Relaxed structures from a DFT study of N on O's site in amorphous In2O3

They can include metastable forms and reference structures, such as a clean host or a free molecule. Learned potentials proposed many of the starting structures, and made any amorphous part.

A periodic cell (In72NO107, charge -1), relaxed in HSE06:
180
Lattice="13.4333 0 0 0 13.4333 0 0 0 13.4333" pbc="T T T"
In 13.176 1.952 0.052
In 13.108 8.02 0.068
In 9.756 10.033 0.122
O 6.811 3.059 0.235
In 9.909 6.663 0.18
In 2.093 10.775 0.191
O 11.971 0.238 0.282
In 7.608 1.173 0.331
O 5.532 7.405 0.316
O 1.043 4.006 0.465
O 3.906 4.696 0.73
In 12.524 4.728 0.865
O 11.175 8.409 1.02
In 12.688 11.686 0.957
O 3.044 12.422 0.973
O 0.525 9.642 1.131
In 7.877 4.451 1.342
O 6.012 13.418 1.302
In 7.283 8.332 1.377
O 6.067 10.131 1.432
In 2.68 2.894 1.455
O 1.062 1.42 1.59
O 3.445 9.618 1.551
O 8.404 6.54 1.736
In 7.446 11.785 1.714
O 12.009 2.803 1.806
In 10.663 0.575 1.948
O 10.887 5.459 1.917
O 0.071 6.561 1.95
O 8.673 9.972 1.944
In 4.857 6.283 2.032
In 1.914 8.296 2.117
O 8.58 0.263 2.183
O 10.98 11.798 2.252
O 9.045 3.135 2.44
O 6.246 4.892 2.579
O 0.404 12.139 2.645
In 2.129 13.251 2.676
O 3.559 1.468 2.785
O 2.959 6.624 2.786
In 11.523 7.243 2.763
In 4.713 10.446 3.086
O 6.308 7.716 3.184
In 5.29 0.416 3.337
O 1.777 3.551 3.254
In 13.344 2.127 3.375
O 6.385 2.172 3.434
In 1.197 5.54 3.45
In 10.138 10.163 3.416
In 10.675 3.917 3.476
O 6.341 11.879 3.569
In 8.316 1.68 3.854
O 9.939 8.068 3.855
O 3.64 12.169 3.857
N 11.602 0.827 3.957
In 8.124 6.845 4.02
O 1.384 8.83 4.065
O 12.659 3.989 4.242
In 12.473 12.349 4.223
O 11.983 10.358 4.359
O 1.327 0.919 4.55
In 6.016 4.02 4.466
O 12.443 7.006 4.555
In 2.995 2.377 4.669
O 9.572 5.369 4.688
O 4.651 9.342 4.86
O 9.069 10.831 5
O 9.742 2.7 5.079
O 4.082 4.139 5.077
In 12.988 8.877 5.229
O 6.673 5.852 5.329
O 7.865 0.358 5.415
O 4.596 1.008 5.372
O 1.385 5.649 5.433
In 7.321 11.82 5.413
In 2.719 8.919 5.6
In 5.81 7.764 5.686
In 10.796 6.656 5.854
O 7.959 8.052 5.917
O 7.041 3.074 6.038
In 3.651 12.47 5.989
In 10.975 1.354 6.093
In 0.123 4.146 6.219
O 12.834 12.625 6.339
O 2.002 2.972 6.48
In 8.719 4.097 6.465
In 3.108 5.263 6.527
O 3.721 7.321 6.609
O 2.542 10.755 6.603
In 0.734 0.764 6.716
In 6.394 1.156 6.675
O 11.194 8.53 6.699
In 9.252 9.571 6.67
O 5.593 12.248 6.688
O 12.728 2.289 6.778
O 0.808 8.633 6.819
O 12.25 5.565 7.013
O 2.646 0.286 7.315
O 7.767 11.002 7.315
O 9.508 5.834 7.389
O 10.447 0.249 7.846
O 10.008 3.076 7.837
In 3.273 2.177 7.943
O 5.995 7.917 7.859
O 1.511 5.429 7.989
In 0.313 7.035 8.048
In 7.794 6.909 8.105
O 10.43 10.887 8.091
O 5.3 2.001 8.255
In 1.444 10.187 8.302
In 12.054 12.265 8.328
O 3.879 4.45 8.394
In 6.019 10.967 8.398
O 7.654 0.637 8.497
In 11.034 4.768 8.535
O 9.046 8.509 8.606
O 7.34 4.846 8.68
In 4.097 7.984 8.711
In 8.912 12.137 8.744
O 0.14 0.373 8.861
In 11.139 8.889 8.885
O 12.87 10.272 8.983
O 1.966 8.275 9.129
O 4.342 10.033 9.053
In 9.457 1.618 9.275
In 5.618 3.981 9.336
O 12.162 7.048 9.36
O 1.968 2.579 9.52
O 12.858 4.126 9.54
In 13.058 2.127 9.841
In 2.163 4.711 9.773
O 5.537 12.452 9.822
O 1.9 11.432 9.852
In 6.236 0.979 10.035
O 7.694 10.757 9.978
O 7.694 6.967 10.419
O 10.365 4.983 10.508
O 3.949 7.1 10.617
In 3.82 11.419 10.628
O 12.143 12.414 10.576
O 9.102 13.128 10.582
O 11.127 1.706 10.659
O 8.429 2.84 10.696
In 8.222 4.949 10.74
In 8.416 8.908 10.728
O 5.004 2.5 10.771
O 10.517 9.349 10.877
In 0.88 12.892 10.876
In 12.414 5.614 10.996
O 1.109 5.991 11.125
In 2.024 8.077 11.245
In 12.37 10.43 11.208
In 2.827 1.985 11.358
O 6.078 4.977 11.353
O 3.084 13.339 11.433
O 0.674 1.462 11.641
O 3.095 4.132 11.574
In 5.83 7.053 11.56
O 0.073 8.793 11.645
In 7.057 11.879 11.589
O 6.307 9.057 11.675
In 10.694 13.28 11.928
In 10.129 3.102 12.043
O 6.503 0.443 12.082
O 3.1 9.772 12.052
O 5.104 11.503 12.395
O 12.1 3.589 12.55
O 0.522 11.682 12.61
In 5.096 3.611 12.664
O 9.014 4.862 12.903
O 11.953 6.343 12.878
O 11.256 11.182 12.881
In 2.243 5.423 12.981
O 8.711 8.32 12.965
O 9.616 1.351 13.193
In 4.91 9.533 13.199
O 8.321 11.635 13.214
In 4.489 13.369 13.227
O 3.769 1.972 13.286
O 1.867 7.411 13.383
